Relaxed structures from a DFT study of atomic O adsorbed on Co/Si-terminated CoSi(100)

They can include metastable forms and reference structures, such as a clean host or a free molecule. Learned potentials proposed many of the starting structures, and made any amorphous part.

A slab (Co48OSi48), relaxed in rev-vdW-DF2 with the first 48 atoms held:
97
Lattice="12.4992 0 0 -3.1248 9.3744 0 0 0 22.5" pbc="T T F"
Co 0 2.219 6
Co 6.25 2.219 6
Co 3.125 5.344 6
Co 9.374 5.344 6
Co 0 8.469 6
Co 6.25 8.469 6
Si 0.983 0 6.055
Si 7.232 0 6.055
Si 4.107 3.125 6.055
Si 10.357 3.125 6.055
Si 0.983 6.25 6.055
Si 7.232 6.25 6.055
Si 4.687 0.58 6.874
Si 10.937 0.58 6.874
Co 2.468 1.562 6.929
Co 8.718 1.562 6.929
Si 1.562 3.704 6.874
Si 7.812 3.704 6.874
Co -0.657 4.687 6.929
Co 5.593 4.687 6.929
Si -1.562 6.829 6.874
Si 4.687 6.829 6.874
Co 2.468 7.812 6.929
Co 8.718 7.812 6.929
Co 4.687 2.468 8.21
Co 10.937 2.468 8.21
Co 1.562 5.593 8.21
Co 7.812 5.593 8.21
Co -1.562 8.718 8.21
Co 4.687 8.718 8.21
Si 0.58 1.562 8.264
Si 6.829 1.562 8.264
Si 3.704 4.687 8.264
Si 9.954 4.687 8.264
Si 0.58 7.812 8.264
Si 6.829 7.812 8.264
Co 5.344 0 9.139
Co 11.594 0 9.139
Si 3.125 0.983 9.084
Si 9.374 0.983 9.084
Co 2.219 3.125 9.139
Co 8.469 3.125 9.139
Si 0 4.107 9.084
Si 6.25 4.107 9.084
Co -0.906 6.25 9.139
Co 5.344 6.25 9.139
Si 3.125 7.232 9.084
Si 9.374 7.232 9.084
Co 0.018 2.219 10.429
Co 6.268 2.216 10.413
Co 3.134 5.34 10.419
Co 9.383 5.342 10.426
Co 0.022 8.479 10.426
Co 6.26 8.465 10.423
Si 0.993 0.005 10.492
Si 7.233 0.002 10.493
Si 4.105 3.115 10.493
Si 10.359 3.128 10.494
Si 7.232 6.247 10.495
Si 0.983 6.251 10.484
Si 4.703 0.579 11.3
Si 10.939 0.568 11.298
Co 8.738 1.536 11.309
Si 1.564 3.702 11.319
Si 7.819 3.695 11.302
Co -0.646 4.676 11.309
Co 5.604 4.655 11.307
Si -1.561 6.831 11.3
Si 4.696 6.819 11.298
Co 2.484 7.783 11.305
Co 8.731 7.788 11.306
Co 2.482 1.56 11.38
Co 4.736 2.487 12.6
Co 10.994 2.498 12.61
Co 1.605 5.613 12.601
Co 7.856 5.615 12.616
Co -1.504 8.742 12.601
Co 4.737 8.735 12.605
Si 0.589 1.548 12.78
Si 6.864 1.55 12.847
Si 3.716 4.679 12.793
Si 9.986 4.682 12.846
Si 0.616 7.8 12.846
Si 6.859 7.792 12.846
Co 8.472 3.076 13.401
Co -0.923 6.226 13.413
Co 5.33 6.184 13.406
Co 2.241 9.319 13.392
Co 8.459 9.327 13.399
Si 9.477 0.95 13.47
Si 0.052 4.126 13.497
Si 6.349 4.056 13.463
Si 3.222 7.189 13.46
Si 9.469 7.215 13.469
Si 3.269 0.868 13.573
Co 2.164 3.176 13.551
O 2.503 1.755 14.73

A slab (Co48OSi48), relaxed in rev-vdW-DF2 with the first 48 atoms held:
97
Lattice="12.4992 0 0 -3.1248 9.3744 0 0 0 22.5" pbc="T T F"
Co 0 2.219 6
Co 6.25 2.219 6
Co 3.125 5.344 6
Co 9.374 5.344 6
Co 0 8.469 6
Co 6.25 8.469 6
Si 0.983 0 6.055
Si 7.232 0 6.055
Si 4.107 3.125 6.055
Si 10.357 3.125 6.055
Si 0.983 6.25 6.055
Si 7.232 6.25 6.055
Si 4.687 0.58 6.874
Si 10.937 0.58 6.874
Co 2.468 1.562 6.929
Co 8.718 1.562 6.929
Si 1.562 3.704 6.874
Si 7.812 3.704 6.874
Co -0.657 4.687 6.929
Co 5.593 4.687 6.929
Si -1.562 6.829 6.874
Si 4.687 6.829 6.874
Co 2.468 7.812 6.929
Co 8.718 7.812 6.929
Co 4.687 2.468 8.21
Co 10.937 2.468 8.21
Co 1.562 5.593 8.21
Co 7.812 5.593 8.21
Co -1.562 8.718 8.21
Co 4.687 8.718 8.21
Si 0.58 1.562 8.264
Si 6.829 1.562 8.264
Si 3.704 4.687 8.264
Si 9.954 4.687 8.264
Si 0.58 7.812 8.264
Si 6.829 7.812 8.264
Co 5.344 0 9.139
Co 11.594 0 9.139
Si 3.125 0.983 9.084
Si 9.374 0.983 9.084
Co 2.219 3.125 9.139
Co 8.469 3.125 9.139
Si 0 4.107 9.084
Si 6.25 4.107 9.084
Co -0.906 6.25 9.139
Co 5.344 6.25 9.139
Si 3.125 7.232 9.084
Si 9.374 7.232 9.084
Co 0.018 2.231 10.402
Co 6.259 2.216 10.425
Co 3.135 5.346 10.42
Co 9.381 5.33 10.425
Co 0.023 8.485 10.417
Co 6.264 8.469 10.426
Si 0.983 0.025 10.494
Si 7.236 0.004 10.493
Si 4.096 3.118 10.504
Si 10.366 3.109 10.52
Si 7.231 6.242 10.493
Si 0.984 6.256 10.477
Si 4.701 0.583 11.296
Si 10.965 0.58 11.3
Co 8.75 1.534 11.313
Si 1.546 3.702 11.322
Si 7.822 3.687 11.303
Co -0.648 4.664 11.313
Co 5.611 4.654 11.308
Si -1.567 6.811 11.285
Si 4.697 6.826 11.297
Co 2.483 7.797 11.304
Co 8.724 7.782 11.302
Co 2.445 1.566 11.383
Co 4.711 2.482 12.624
Co 7.86 5.601 12.614
Co 1.605 5.656 12.587
Co -1.517 8.699 12.56
Co 4.729 8.743 12.612
Co 11.068 2.466 12.667
Si 6.851 1.548 12.835
Si 3.735 4.712 12.783
Si 0.606 7.807 12.835
Si 6.854 7.785 12.836
Si 9.996 4.658 12.851
Si 0.702 1.477 13.131
Co 8.475 3.063 13.404
Co -0.925 6.222 13.405
Co 5.337 6.195 13.406
Co 2.206 9.333 13.418
Co 8.462 9.299 13.389
Si 3.233 0.907 13.511
Si 9.49 0.942 13.465
Co 2.199 3.272 13.48
Si 0.074 4.147 13.491
Si 6.348 4.059 13.465
Si 3.218 7.207 13.465
Si 9.462 7.19 13.457
O 1.944 1.59 14.48

A slab (Co48OSi48), relaxed in rev-vdW-DF2 with the first 48 atoms held:
97
Lattice="12.4992 0 0 -3.1248 9.3744 0 0 0 22.5" pbc="T T F"
Co 0 2.219 6
Co 6.25 2.219 6
Co 3.125 5.344 6
Co 9.374 5.344 6
Co 0 8.469 6
Co 6.25 8.469 6
Si 0.983 0 6.055
Si 7.232 0 6.055
Si 4.107 3.125 6.055
Si 10.357 3.125 6.055
Si 0.983 6.25 6.055
Si 7.232 6.25 6.055
Si 4.687 0.58 6.874
Si 10.937 0.58 6.874
Co 2.468 1.562 6.929
Co 8.718 1.562 6.929
Si 1.562 3.704 6.874
Si 7.812 3.704 6.874
Co -0.657 4.687 6.929
Co 5.593 4.687 6.929
Si -1.562 6.829 6.874
Si 4.687 6.829 6.874
Co 2.468 7.812 6.929
Co 8.718 7.812 6.929
Co 4.687 2.468 8.21
Co 10.937 2.468 8.21
Co 1.562 5.593 8.21
Co 7.812 5.593 8.21
Co -1.562 8.718 8.21
Co 4.687 8.718 8.21
Si 0.58 1.562 8.264
Si 6.829 1.562 8.264
Si 3.704 4.687 8.264
Si 9.954 4.687 8.264
Si 0.58 7.812 8.264
Si 6.829 7.812 8.264
Co 5.344 0 9.139
Co 11.594 0 9.139
Si 3.125 0.983 9.084
Si 9.374 0.983 9.084
Co 2.219 3.125 9.139
Co 8.469 3.125 9.139
Si 0 4.107 9.084
Si 6.25 4.107 9.084
Co -0.906 6.25 9.139
Co 5.344 6.25 9.139
Si 3.125 7.232 9.084
Si 9.374 7.232 9.084
Co 0.022 2.223 10.43
Co 6.259 2.216 10.427
Co 3.131 5.343 10.429
Co 9.383 5.335 10.418
Co 0.031 8.483 10.447
Co 6.269 8.467 10.415
Si 0.987 0.009 10.475
Si 4.108 3.119 10.494
Si 10.363 3.124 10.487
Si 7.232 6.243 10.486
Si 0.983 6.258 10.504
Si 4.113 9.369 10.482
Si 4.724 0.565 11.341
Si 10.952 0.569 11.3
Co 2.493 1.547 11.322
Co 8.744 1.538 11.297
Si 1.569 3.717 11.312
Si 7.82 3.697 11.294
Co -0.634 4.663 11.304
Co 5.604 4.655 11.307
Si -1.564 6.81 11.297
Si 4.696 6.812 11.296
Co 2.474 7.789 11.337
Co 8.72 7.779 11.296
Co -1.559 8.731 12.548
Co 4.727 2.485 12.626
Co 10.986 2.491 12.603
Co 7.854 5.607 12.604
Co 1.608 5.656 12.648
Co 4.77 8.727 12.576
Si 0.607 1.556 12.847
Si 6.892 1.567 12.79
Si 3.737 4.677 12.849
Si 9.975 4.666 12.822
Si 6.878 7.79 12.834
Si 0.56 7.798 12.973
Co 2.191 3.12 13.445
Co 8.468 3.072 13.4
Co -0.943 6.174 13.406
Co 5.363 6.19 13.396
Co 2.418 9.335 13.436
Co 8.471 9.323 13.399
Si 9.485 0.944 13.461
Si 3.135 1.069 13.512
Si 0.081 4.081 13.471
Si 6.345 4.063 13.469
Si 3.28 7.18 13.482
Si 9.462 7.197 13.468
O 0.692 9.052 14.306

A slab (Co48OSi48), relaxed in rev-vdW-DF2 with the first 48 atoms held:
97
Lattice="12.4992 0 0 -3.1248 9.3744 0 0 0 22.5" pbc="T T F"
Co 0 2.219 6
Co 6.25 2.219 6
Co 3.125 5.344 6
Co 9.374 5.344 6
Co 0 8.469 6
Co 6.25 8.469 6
Si 0.983 0 6.055
Si 7.232 0 6.055
Si 4.107 3.125 6.055
Si 10.357 3.125 6.055
Si 0.983 6.25 6.055
Si 7.232 6.25 6.055
Si 4.687 0.58 6.874
Si 10.937 0.58 6.874
Co 2.468 1.562 6.929
Co 8.718 1.562 6.929
Si 1.562 3.704 6.874
Si 7.812 3.704 6.874
Co -0.657 4.687 6.929
Co 5.593 4.687 6.929
Si -1.562 6.829 6.874
Si 4.687 6.829 6.874
Co 2.468 7.812 6.929
Co 8.718 7.812 6.929
Co 4.687 2.468 8.21
Co 10.937 2.468 8.21
Co 1.562 5.593 8.21
Co 7.812 5.593 8.21
Co -1.562 8.718 8.21
Co 4.687 8.718 8.21
Si 0.58 1.562 8.264
Si 6.829 1.562 8.264
Si 3.704 4.687 8.264
Si 9.954 4.687 8.264
Si 0.58 7.812 8.264
Si 6.829 7.812 8.264
Co 5.344 0 9.139
Co 11.594 0 9.139
Si 3.125 0.983 9.084
Si 9.374 0.983 9.084
Co 2.219 3.125 9.139
Co 8.469 3.125 9.139
Si 0 4.107 9.084
Si 6.25 4.107 9.084
Co -0.906 6.25 9.139
Co 5.344 6.25 9.139
Si 3.125 7.232 9.084
Si 9.374 7.232 9.084
Co 0.014 2.215 10.425
Co 6.264 2.221 10.423
Co 3.141 5.342 10.431
Co 9.383 5.334 10.431
Co 0.008 8.464 10.423
Co 6.265 8.464 10.422
Si 0.984 0 10.493
Si 7.236 0 10.486
Si 4.111 3.129 10.503
Si 10.36 3.122 10.482
Si 0.984 6.25 10.49
Si 7.234 6.245 10.487
Si 4.682 0.574 11.301
Si 10.945 0.574 11.299
Co 2.49 1.538 11.31
Co 8.738 1.548 11.31
Si 1.569 3.696 11.303
Si 7.815 3.673 11.348
Co -0.637 4.66 11.302
Co 5.614 4.665 11.335
Si -1.56 6.82 11.301
Si 4.691 6.83 11.295
Co 2.478 7.793 11.305
Co 8.734 7.796 11.3
Co 4.752 2.51 12.626
Co 10.977 2.496 12.603
Co 1.598 5.618 12.61
Co 7.827 5.596 12.585
Co -1.523 8.732 12.611
Co 4.735 8.747 12.607
Si 0.613 1.549 12.837
Si 6.853 1.524 12.769
Si 9.97 4.647 12.781
Si 0.598 7.789 12.849
Si 3.718 4.693 12.859
Si 6.87 7.796 12.852
Co 2.213 3.075 13.406
Co -0.94 6.183 13.409
Co 5.315 6.245 13.404
Co 2.198 9.329 13.405
Co 8.472 9.327 13.396
Si 9.492 0.925 13.475
Si 3.222 0.955 13.471
Co 8.49 3.026 13.542
Si 0.095 4.065 13.467
Si 3.202 7.213 13.465
Si 9.442 7.184 13.463
Si 6.186 4.15 13.628
O 7.224 3.58 14.78

A slab (Co48OSi48), relaxed in rev-vdW-DF2 with the first 48 atoms held:
97
Lattice="12.4992 0 0 -3.1248 9.3744 0 0 0 22.5" pbc="T T F"
Co 0 2.219 6
Co 6.25 2.219 6
Co 3.125 5.344 6
Co 9.374 5.344 6
Co 0 8.469 6
Co 6.25 8.469 6
Si 0.983 0 6.055
Si 7.232 0 6.055
Si 4.107 3.125 6.055
Si 10.357 3.125 6.055
Si 0.983 6.25 6.055
Si 7.232 6.25 6.055
Si 4.687 0.58 6.874
Si 10.937 0.58 6.874
Co 2.468 1.562 6.929
Co 8.718 1.562 6.929
Si 1.562 3.704 6.874
Si 7.812 3.704 6.874
Co -0.657 4.687 6.929
Co 5.593 4.687 6.929
Si -1.562 6.829 6.874
Si 4.687 6.829 6.874
Co 2.468 7.812 6.929
Co 8.718 7.812 6.929
Co 4.687 2.468 8.21
Co 10.937 2.468 8.21
Co 1.562 5.593 8.21
Co 7.812 5.593 8.21
Co -1.562 8.718 8.21
Co 4.687 8.718 8.21
Si 0.58 1.562 8.264
Si 6.829 1.562 8.264
Si 3.704 4.687 8.264
Si 9.954 4.687 8.264
Si 0.58 7.812 8.264
Si 6.829 7.812 8.264
Co 5.344 0 9.139
Co 11.594 0 9.139
Si 3.125 0.983 9.084
Si 9.374 0.983 9.084
Co 2.219 3.125 9.139
Co 8.469 3.125 9.139
Si 0 4.107 9.084
Si 6.25 4.107 9.084
Co -0.906 6.25 9.139
Co 5.344 6.25 9.139
Si 3.125 7.232 9.084
Si 9.374 7.232 9.084
Co 0.009 2.209 10.431
Co 6.266 2.217 10.431
Co 3.133 5.339 10.423
Co 9.39 5.34 10.422
Co 0.014 8.465 10.425
Co 6.264 8.47 10.423
Si 7.236 0.004 10.503
Si 4.109 3.124 10.491
Si 10.359 3.121 10.487
Si 0.984 6.25 10.493
Si 7.236 6.249 10.486
Si -2.139 9.372 10.482
Si 10.94 0.548 11.347
Si 4.695 0.571 11.304
Co 2.488 1.536 11.302
Co 8.739 1.541 11.335
Si 1.565 3.695 11.301
Si 7.816 3.705 11.295
Co -0.641 4.671 11.299
Co 5.603 4.668 11.305
Si -1.554 6.824 11.299
Si 4.682 6.824 11.301
Co 2.49 7.787 11.31
Co 8.738 7.797 11.31
Co 4.723 2.494 12.611
Co 10.951 2.472 12.584
Co 1.602 5.607 12.611
Co 7.86 5.622 12.607
Co -1.523 8.746 12.603
Co 4.752 8.759 12.626
Si 0.595 1.522 12.781
Si 3.723 4.664 12.849
Si 0.613 7.799 12.837
Si 6.853 7.773 12.767
Si 6.843 1.568 12.86
Si 9.995 4.671 12.852
Co 2.184 3.058 13.409
Co 8.441 3.121 13.404
Co -0.903 6.203 13.396
Co 5.323 6.204 13.405
Co 2.213 9.325 13.406
Si 3.22 0.941 13.467
Si 0.067 4.059 13.463
Si 6.327 4.089 13.465
Si 3.221 7.205 13.471
Si 9.492 7.175 13.475
Co 8.488 9.275 13.542
Si 9.311 1.026 13.628
O 10.347 0.454 14.78
